Relaxed crystal structures

NaMnPO4 (Pnma), relaxed in r2SCAN+U:
{"group": "Pnma", "cell": {"a": 9.111, "b": 6.889, "c": 5.096}, "sites": [["Na", "4c", 0.1484, 0.25, 0.4748], ["Mn", "4a", 0, 0, 0], ["P", "4c", 0.3235, 0.25, 0.9731], ["O", "4c", 0.1522, 0.25, 0.9583], ["O", "4c", 0.3789, 0.25, 0.2606], ["O", "8d", 0.1215, 0.5679, 0.3318]]}
